Relaxed structures from a DFT study of Si on Ga's site next to interstitial F in InGaZnO4 (P2/m); Ga and Zn ordered in rows

They can include metastable forms, forms that only their symmetry keeps from distorting, and reference structures, such as a clean host or a free molecule. Many lattices were held, and may come from another functional. Learned potentials proposed many of the starting structures, and made any amorphous part.

A supercell with the defect (1 F, 23 Ga, 24 In, 96 O, 1 Si and 24 Zn atoms, charge +1, net moment 1 μB), relaxed in HSE06:
169
Lattice="-6.6269 -7.6318 8.5523 -6.6422 7.5823 -8.6074 -3.3892 -9.5682 -8.6349" pbc="T T T"
O -9.669 -2.038 -14.865
Si -8.305 -2.9 -14.481
O -13.338 -5.775 -12.875
O -6.733 -5.746 -12.831
O -8.373 -2.947 -12.799
O -10.004 -0.109 -12.81
O -9.989 -5.765 -12.746
O -11.609 -2.919 -12.721
O -8.313 2.788 -12.659
In -11.669 -4.839 -11.722
In -8.332 0.866 -11.685
In -8.373 -4.855 -11.643
In -10.035 -1.966 -11.619
In -6.655 -1.961 -11.624
O -11.704 -6.756 -10.74
O -6.729 -3.89 -10.674
O -8.359 -1.057 -10.672
O -8.386 -6.748 -10.595
O -10.022 -3.885 -10.575
Zn -16.475 -9.511 -8.783
Ga -6.87 -9.403 -8.757
Zn -11.678 -6.73 -8.75
Zn -5.044 -6.745 -8.674
Zn -6.679 -3.89 -8.675
Zn -8.336 -1.056 -8.677
Zn -9.99 1.782 -8.693
F -7.062 5.837 -8.671
Ga -14.957 -6.756 -8.642
Ga -8.443 -6.666 -8.64
Ga -10.047 -3.872 -8.614
Ga -4.999 -1.062 -8.577
Ga -6.626 1.7 -8.617
Ga -8.224 4.411 -8.61
O -8.432 -4.814 -8.455
O -13.352 -7.764 -8.39
O -6.85 -7.581 -8.411
O -10.076 -1.998 -8.446
O -9.991 -7.641 -8.332
O -11.634 -4.812 -8.331
O -4.975 -4.806 -8.291
O -6.618 -1.953 -8.294
O -8.268 0.878 -8.283
O -6.594 3.507 -8.313
O -5.322 -9.794 -7.888
O -14.985 -6.772 -6.471
O -10.053 -3.9 -6.472
O -11.69 -1.046 -6.464
O -8.337 4.689 -6.544
O -8.43 -6.709 -6.437
O -3.394 -3.897 -6.43
O -5.037 -1.065 -6.416
O -6.677 1.776 -6.365
O -9.981 -9.534 -6.347
O -11.615 -6.711 -6.343
O -4.94 -6.702 -6.323
O -6.614 -3.855 -6.342
O -13.245 -3.845 -6.349
O -8.261 -1.007 -6.332
O -9.898 1.878 -6.341
Ga -8.374 -10.518 -6.155
O -13.533 -9.738 -6.224
O -6.777 -9.555 -6.192
Ga -11.647 -4.829 -6.154
Ga -8.287 0.884 -6.151
O -4.917 5.046 -6.244
Zn -11.689 -10.532 -6.081
Zn -4.98 -10.537 -6.067
Zn -13.315 -7.726 -6.091
Ga -9.999 -7.657 -6.129
Ga -3.303 -7.66 -6.133
Zn -6.704 -7.597 -6.068
Ga -4.994 -4.815 -6.122
Zn -9.994 -1.968 -6.067
Ga -6.644 -1.974 -6.14
Zn -6.632 3.742 -6.093
Zn -8.348 -4.792 -6.024
Zn -3.322 -1.961 -6.035
Zn -4.968 0.882 -6.049
O -8.386 -10.558 -4.212
O -9.994 -7.676 -4.19
O -11.641 -4.836 -4.214
O -5.015 -4.798 -4.176
O -13.301 -1.976 -4.22
O -6.651 -1.975 -4.194
O -8.295 0.901 -4.22
O -9.988 -13.378 -4.116
O -11.637 -10.536 -4.093
O -13.277 -7.707 -4.102
O -6.67 -7.611 -4.071
O -9.961 -1.954 -4.09
O -11.611 0.916 -4.115
O -4.946 0.915 -4.062
O -8.309 -4.778 -4.045
O -3.301 -1.936 -4.044
In -6.693 -9.564 -3.161
In -9.948 1.883 -3.171
In -11.666 -12.45 -3.106
In -8.349 -12.44 -3.081
In -9.993 -9.59 -3.081
In -11.637 -6.736 -3.099
In -8.338 -6.704 -3.052
In -5.021 -6.703 -3.077
In -13.296 -3.897 -3.119
In -9.99 -3.855 -3.069
In -11.633 -1.002 -3.106
In -8.291 -1.005 -3.138
In -4.993 -1 -3.091
In -6.642 1.862 -3.113
In -3.317 1.903 -3.112
In -3.351 -3.86 -3.047
In -6.668 -3.849 -3.024
O -11.708 -14.376 -2.124
O -6.693 -11.473 -2.125
O -8.345 -8.64 -2.092
O -10.015 -5.763 -2.058
O -3.365 -5.797 -2.067
O -11.676 -2.925 -2.114
O -6.657 -0.053 -2.079
O -9.902 0 -2.079
O -8.325 -14.359 -1.981
O -10.003 -11.508 -1.971
O -11.634 -8.648 -1.965
O -5.045 -8.609 -1.962
O -13.297 -5.83 -1.994
O -5.014 -2.888 -2.041
O -3.305 -0.018 -1.959
O -6.663 -5.744 -1.932
O -8.337 -2.867 -1.922
O -1.708 -2.946 -1.915
Ga -9.893 -0.013 -0.21
Zn -6.679 -11.458 -0.136
Zn -8.329 -8.609 -0.11
Zn -9.99 -5.721 -0.076
Zn -4.978 -2.853 -0.06
Zn -11.681 -2.806 -0.14
Zn -6.653 0.002 -0.095
Ga -9.999 -11.521 -0.03
Ga -5.048 -8.612 -0.017
Ga -6.681 -5.736 0.003
Ga -8.341 -2.87 0.014
O -11.402 -0.887 0.146
O -8.371 -12.469 0.154
O -10.018 -9.643 0.168
O -11.644 -6.827 0.187
O -5.076 -6.735 0.197
O -6.721 -3.846 0.187
O -8.356 -0.966 0.25
O -9.924 -15.236 0.318
O -6.635 -9.54 0.294
O -8.285 -6.667 0.295
O -3.283 -3.853 0.291
O -4.927 -0.877 0.349
O -9.977 -3.766 0.356
O -6.696 -5.751 2.135
O -8.325 -2.887 2.145
O -8.258 -8.567 2.245
O -9.916 -5.677 2.245
O -4.91 -2.826 2.212
Ga -6.649 -9.547 2.437
Ga -8.302 -6.677 2.425
Ga -9.942 -3.777 2.421
Ga -3.301 -3.815 2.431
Zn -8.307 -12.42 2.519
Zn -4.99 -6.688 2.51
Zn -6.625 -3.82 2.531
O -8.308 -6.695 4.364
In -8.284 -8.618 5.485
In -6.636 -5.726 5.485
O -6.675 -7.612 6.485
